Relaxed structures from a DFT study of the aqueous equilibrium [TiO(H2O)5]²⁺ + C2H8O7P2 ⇌ [Ti(C2H7O7P2)(OH)(H2O)3]²⁺ + 2 H2O; ligand, in any protonation state: 1-hydroxyethane-1,1-diphosphonate

They can include metastable forms and fragments. Learned potentials proposed many of the starting structures.

A dissolved species (2 C, 14 H, 11 O, 2 P and 1 Ti atoms, charge +2, singlet), relaxed in B3LYP-D4 in a continuum of water:
30
pbc="F F F"
Ti -0.167 -0.292 -1.899
O -0.907 0.881 -0.403
P -0.87 0.916 1.105
O -0.857 2.37 1.672
O -2.14 0.321 1.795
C 0.601 -0.045 1.666
C 0.71 -0.102 3.188
O 1.766 0.512 1.058
P 0.346 -1.729 0.942
O 0.424 -1.515 -0.601
O -0.936 -2.274 1.441
O 1.568 -2.632 1.352
H -0.192 -0.542 3.633
H 0.841 0.916 3.585
H 1.582 -0.71 3.467
O 0.164 -1.114 -3.399
O -0.704 1.39 -2.983
O -2.093 -0.985 -1.905
O 1.656 0.626 -1.635
H 2.426 -2.432 0.932
H 2.099 1.257 1.589
H 1.885 0.724 -0.672
H -2.785 -0.599 -1.34
H -0.324 3.029 1.188
H -0.823 2.257 -2.558
H 1.821 1.478 -2.074
H -2.511 -1.366 -2.696
H -0.405 1.534 -3.896
H -2.15 -0.666 1.796
H -0.022 -1.208 -4.349

A dissolved species (2 C, 14 H, 11 O, 2 P and 1 Ti atoms, charge +2, singlet), relaxed in B3LYP-D4 in a continuum of water:
30
pbc="F F F"
Ti 1.491 -0.444 1.638
O 0.095 1.039 1.187
P -0.983 1.373 0.202
O -2.432 0.976 0.623
O -1.045 2.906 -0.118
C -0.702 0.45 -1.364
C -1.776 0.701 -2.417
O 0.607 0.839 -1.799
P -0.501 -1.343 -0.975
O 0.474 -1.489 0.15
O -0.095 -2.078 -2.29
O -1.901 -1.986 -0.721
H -1.804 1.773 -2.659
H -1.538 0.134 -3.328
H -2.763 0.393 -2.049
O 2.538 0.521 0.112
O 2.018 0.533 3.034
O 0.007 -1.342 2.802
O 2.724 -1.732 1.714
H 3.338 0.07 -0.205
H 2.902 -2.449 1.082
H -2.803 1.365 1.438
H 0.787 -1.871 -2.652
H 1.989 0.735 -0.684
H 1.579 1.303 3.434
H 0.152 -1.413 3.761
H 0.55 1.606 -2.394
H -0.375 -2.185 2.503
H -0.194 3.384 -0.147
H -2.338 -1.767 0.124

A dissolved species (2 C, 16 H, 12 O, 2 P and 1 Ti atoms, charge +2, singlet), relaxed in B3LYP-D4 in a continuum of water:
33
pbc="F F F"
Ti -1.905 -0.778 -1.038
O -0.504 -0.915 0.349
P 0.428 -0.333 1.368
O 0.695 -1.285 2.578
O -0.2 1.012 1.873
C 2.124 -0.018 0.728
C 2.914 -1.324 0.592
O 2.724 0.918 1.614
P 2.097 0.829 -0.919
O 1.065 2.033 -0.82
O 3.543 1.422 -1.084
O 1.738 -0.041 -2.054
H 2.366 -2.05 -0.024
H 3.889 -1.122 0.127
H 3.078 -1.755 1.59
O -2.608 -2.432 -0.976
O -3.568 -0.176 -2.141
O -3.127 -0.254 0.723
O -1.648 1.35 -1.051
O -0.741 -0.923 -2.355
H 3.246 0.447 2.285
H -3.366 -2.705 -0.432
H -0.064 -1.52 3.147
H 1.242 2.737 -0.167
H -3.79 0.765 -2.245
H 0.197 -0.577 -2.337
H 3.907 1.912 -0.321
H 0.295 1.499 2.559
H -2.138 1.878 -0.401
H -0.719 1.667 -1.024
H -4.401 -0.674 -2.086
H -2.741 0.345 1.384
H -4.029 0.069 0.559

A dissolved species (2 C, 16 H, 12 O, 2 P and 1 Ti atoms, charge +2, singlet), relaxed in B3LYP-D4 in a continuum of water:
33
pbc="F F F"
Ti -1.19 -0.161 0.861
O -0.014 -1.343 -0.134
P 0.847 -1.055 -1.391
O 1.752 -2.311 -1.671
O 0.036 -0.698 -2.59
C 1.923 0.366 -0.917
C 3.005 0.625 -1.966
O 2.472 0.035 0.362
P 0.829 1.849 -0.708
O -0.319 1.304 0.251
O 0.136 2.114 -2.102
O 1.503 3.044 -0.177
H 2.56 0.838 -2.947
H 3.616 1.488 -1.661
H 3.652 -0.259 -2.05
O 0.509 -0.48 2.185
O -1.648 0.446 2.81
O -2.187 -0.486 -0.977
O -3.012 1.008 0.775
O -2.175 -1.86 1.467
H 2.285 -2.648 -0.927
H 3.204 0.638 0.577
H -0.147 1.29 -2.564
H 0.558 -1.405 2.484
H 1.345 -0.321 1.675
H -2.555 0.468 3.162
H -1.044 0.178 3.524
H -1.598 -0.602 -1.763
H -2.832 0.209 -1.194
H -2.978 1.881 1.205
H -3.822 0.572 1.097
H -2.479 -2.051 2.37
H -2.234 -2.672 0.935

A dissolved species with 12 outer waters (2 C, 38 H, 23 O, 2 P and 1 Ti atoms, charge +2, singlet), relaxed in B3LYP-D4 in a continuum of water:
66
pbc="F F F"
Ti 0.528 -1.413 -0.805
O -0.917 -1.034 0.598
P -1.092 -1.014 2.098
O -1.769 0.308 2.566
O -1.994 -2.132 2.663
C 0.593 -1.065 2.853
C 0.541 -1.201 4.375
O 1.238 0.147 2.447
P 1.601 -2.445 2.117
O 1.423 -2.348 0.571
O 1.218 -3.762 2.692
O 3.096 -2.093 2.42
H 0.054 -2.139 4.669
H -0.023 -0.361 4.806
H 1.561 -1.184 4.785
O 1.615 -1.66 -2.137
O -0.627 -0.071 -1.949
O -0.805 -2.789 -1.48
O 1.518 0.311 -0.178
H 3.541 -1.454 1.754
H 0.876 0.941 2.933
H 1.372 0.494 0.79
H -1.762 -2.659 -1.158
H -1.668 1.083 1.899
H -1.551 0.1 -1.607
H 1.36 1.131 -0.73
H -0.856 -2.775 -2.468
H -0.2 0.827 -2.052
H -1.742 -3.145 2.484
H 1.717 -1.433 -3.137
O -3.254 -2.317 -0.723
H -3.906 -2.617 -1.376
H -3.289 -1.334 -0.751
O 0.824 2.128 -1.94
H 1.297 2.13 -2.804
H 0.484 3.043 -1.764
O 0.357 2.4 3.584
H 1.059 3.068 3.62
H -0.297 2.76 2.963
O -3.049 0.48 -0.956
H -3.641 0.966 -1.55
H -2.713 1.139 -0.307
O 2 1.716 -4.407
H 2.947 1.924 -4.47
H 1.589 2.226 -5.124
O -1.435 4.758 1.082
H -2.277 5.242 1.099
H -0.934 5.091 1.845
O 1.699 -1.064 -4.608
H 0.76 -1.291 -4.77
H 1.75 -0.08 -4.622
O -1.328 -4.509 2.312
H -0.347 -4.387 2.413
H -1.467 -4.793 1.394
O -1.525 2.075 0.743
H -0.68 1.914 0.291
H -1.547 3.048 0.927
O -0.946 -1.922 -4.092
H -1.039 -1.095 -3.576
H -1.759 -1.999 -4.615
O -0.167 4.598 -1.424
H -0.573 4.714 -0.537
H 0.482 5.314 -1.501
O 4.131 -0.544 0.632
H 4.612 0.217 0.992
H 3.337 -0.166 0.2

A dissolved species with 12 outer waters (2 C, 38 H, 23 O, 2 P and 1 Ti atoms, charge +2, singlet), relaxed in B3LYP-D4 in a continuum of water:
66
pbc="F F F"
Ti 0.841 0.119 0.852
O -0.088 1.954 0.578
P -1.068 2.664 -0.327
O -2.505 2.714 0.234
O -0.658 4.128 -0.616
C -1.092 1.774 -1.945
C -2.092 2.392 -2.923
O 0.255 1.886 -2.41
P -1.434 -0.01 -1.629
O -0.578 -0.502 -0.485
O -1.1 -0.766 -2.947
O -2.953 -0.132 -1.367
H -1.805 3.434 -3.125
H -2.086 1.835 -3.871
H -3.109 2.375 -2.512
O 1.988 0.696 -0.763
O 1.824 0.94 2.179
O -0.658 -0.398 2.193
O 1.599 -1.484 0.879
H 2.429 -0.048 -1.256
H 1.231 -2.322 0.475
H -2.77 1.969 0.964
H -0.348 -1.477 -2.903
H 1.472 1.215 -1.439
H 1.462 1.687 2.685
H -0.357 -0.577 3.135
H 0.337 1.556 -3.351
H -1.084 -1.264 1.896
H 0.373 4.3 -0.766
H -3.301 -0.68 -0.549
O 2.772 -0.72 4.191
H 3.217 -1.496 3.817
H 2.57 -0.144 3.418
O -3.044 1.01 1.949
H -2.164 0.62 2.16
H -3.528 0.255 1.547
O 0.716 -2.527 -2.776
H 0.796 -3.096 -3.558
H 1.607 -2.116 -2.634
O -0.961 -3.637 3.961
H -0.575 -2.793 4.292
H -1.659 -3.864 4.593
O -1.672 -2.735 1.505
H -1.497 -3.185 2.371
H -1.032 -3.106 0.857
O -3.795 -1.355 0.658
H -4.609 -1.867 0.536
H -3.093 -1.982 0.985
O 3.246 3.248 0.934
H 2.865 2.4 1.231
H 4.134 3.025 0.615
O 3.073 -1.324 -2.151
H 3.633 -1.908 -1.613
H 3.639 -1.035 -2.886
O 0.134 -1.149 4.595
H -0.165 -0.662 5.378
H 1.123 -1.049 4.564
O 0.36 -3.565 -0.233
H 0.734 -4.456 -0.153
H 0.416 -3.328 -1.188
O 0.473 0.952 -4.898
H 0.011 0.105 -4.782
H 1.379 0.71 -5.147
O 1.79 4.55 -0.942
H 2.322 4.037 -0.275
H 2.061 4.207 -1.809

A dissolved species with 12 outer waters (2 C, 40 H, 24 O, 2 P and 1 Ti atoms, charge +2, singlet), relaxed in B3LYP-D4 in a continuum of water:
69
pbc="F F F"
Ti -0.728 -1.439 -0.707
O -1.126 0.062 0.676
P -0.49 0.772 1.86
O 0.101 2.146 1.433
O -1.491 1.093 2.993
C 0.908 -0.271 2.481
C 1.25 0.045 3.937
O 2.013 -0.068 1.6
P 0.478 -2.058 2.244
O 0.4 -2.256 0.719
O -0.792 -2.425 2.955
O 1.683 -2.884 2.793
H 0.421 -0.236 4.6
H 1.448 1.119 4.063
H 2.147 -0.518 4.23
O -0.37 -2.654 -1.877
O -0.661 0.206 -2.087
O -2.699 -1.28 -1.443
O 1.365 -0.65 -0.901
H 2.55 -2.918 2.229
H 2.589 0.704 1.884
H 1.717 -0.343 -0.018
H -2.796 -1.403 -2.432
H 0.063 2.37 0.405
H -0.483 1.1 -1.665
H 1.505 0.07 -1.536
H -3.16 -0.437 -1.186
H -1.431 0.327 -2.663
H -1.951 0.301 3.523
H 0.3 -3.399 -2.135
O -2.062 -2.655 0.511
H -1.849 -2.666 1.474
H -2.997 -2.416 0.408
O -2.62 3.419 -1.643
H -2.439 3.272 -2.596
H -3.086 2.613 -1.326
O 3.635 1.895 2.318
H 3.059 2.66 2.568
H 4.163 2.206 1.567
O 3.828 -3.057 1.44
H 4.442 -2.342 1.671
H 3.637 -2.938 0.474
O 3.182 -2.744 -1.198
H 2.57 -1.971 -1.175
H 3.933 -2.466 -1.746
O 1.378 -4.412 -2.363
H 1.557 -4.539 -3.308
H 2.155 -3.909 -2.007
O -3.556 1.057 -0.465
H -4.369 1.072 0.064
H -2.826 0.925 0.171
O -2.469 -0.824 4.247
H -1.899 -1.528 3.836
H -3.38 -1.027 3.98
O 0.961 3.725 -3.155
H 0.148 3.5 -3.661
H 1.676 3.239 -3.594
O -2.904 -1.648 -4.055
H -2.036 -1.6 -4.486
H -3.444 -0.982 -4.51
O -1.548 3.044 -4.228
H -1.585 2.12 -4.523
H -1.88 3.558 -4.982
O -0.179 2.576 -1.004
H 0.417 3.022 -1.662
H -1.082 2.985 -1.152
O 1.772 3.77 3.014
H 1.085 3.327 2.476
H 1.851 4.662 2.642

A dissolved species with 12 outer waters (2 C, 40 H, 24 O, 2 P and 1 Ti atoms, charge +2, singlet), relaxed in B3LYP-D4 in a continuum of water:
69
pbc="F F F"
Ti -0.52 -1.703 -0.192
O -1.153 -0.103 0.833
P -0.722 0.845 1.938
O -0.442 2.254 1.33
O -1.765 0.971 3.064
C 0.841 0.223 2.695
C 1.11 0.845 4.065
O 1.904 0.465 1.775
P 0.723 -1.628 2.783
O 0.704 -2.097 1.308
O -0.478 -2.05 3.564
O 2.054 -2.128 3.429
H 0.338 0.556 4.79
H 1.128 1.943 3.99
H 2.088 0.502 4.43
O -0.183 -3.04 -1.265
O -0.718 -0.44 -1.939
O -2.606 -1.804 -0.742
O 1.362 -0.668 -0.573
H 2.906 -2.125 2.839
H 2.134 1.442 1.719
H 1.682 -0.237 0.266
H -2.733 -1.944 -1.712
H -0.444 2.29 0.298
H -0.868 0.512 -1.737
H 1.448 0.026 -1.273
H -3.11 -0.968 -0.527
H -1.387 -0.735 -2.598
H -2.796 0.805 2.821
H -0.369 -3.46 -2.153
O -1.64 -2.949 1.228
H -1.448 -2.74 2.174
H -2.596 -2.856 1.089
O -4.019 0.404 -0.211
H -4.893 0.391 -0.684
H -3.547 1.185 -0.542
O -6.421 0.237 -1.439
H -7.046 0.933 -1.18
H -6.374 0.299 -2.406
O 3.394 -2.595 -0.549
H 2.674 -1.937 -0.671
H 4.062 -2.367 -1.213
O 2.551 3.008 1.485
H 3.02 3.024 0.615
H 1.681 3.402 1.315
O 1.875 1.498 -2.152
H 2.015 1.459 -3.11
H 2.65 1.989 -1.773
O -0.506 2.226 -1.222
H 0.402 2.126 -1.62
H -0.921 2.991 -1.648
O -2.487 -1.864 -3.432
H -3.173 -1.708 -4.098
H -1.979 -2.658 -3.714
O 3.846 2.889 -0.94
H 4.016 3.775 -1.352
H 4.712 2.457 -0.875
O 4.168 -2.187 2.014
H 3.926 -2.319 1.058
H 4.617 -1.328 2.048
O -0.784 -4.025 -3.654
H -1.142 -4.928 -3.672
H -0.054 -4.024 -4.295
O -4.143 0.597 2.476
H -4.452 -0.253 2.828
H -4.16 0.505 1.484
O 4.276 5.336 -2.055
H 3.942 5.412 -2.963
H 3.831 6.049 -1.57
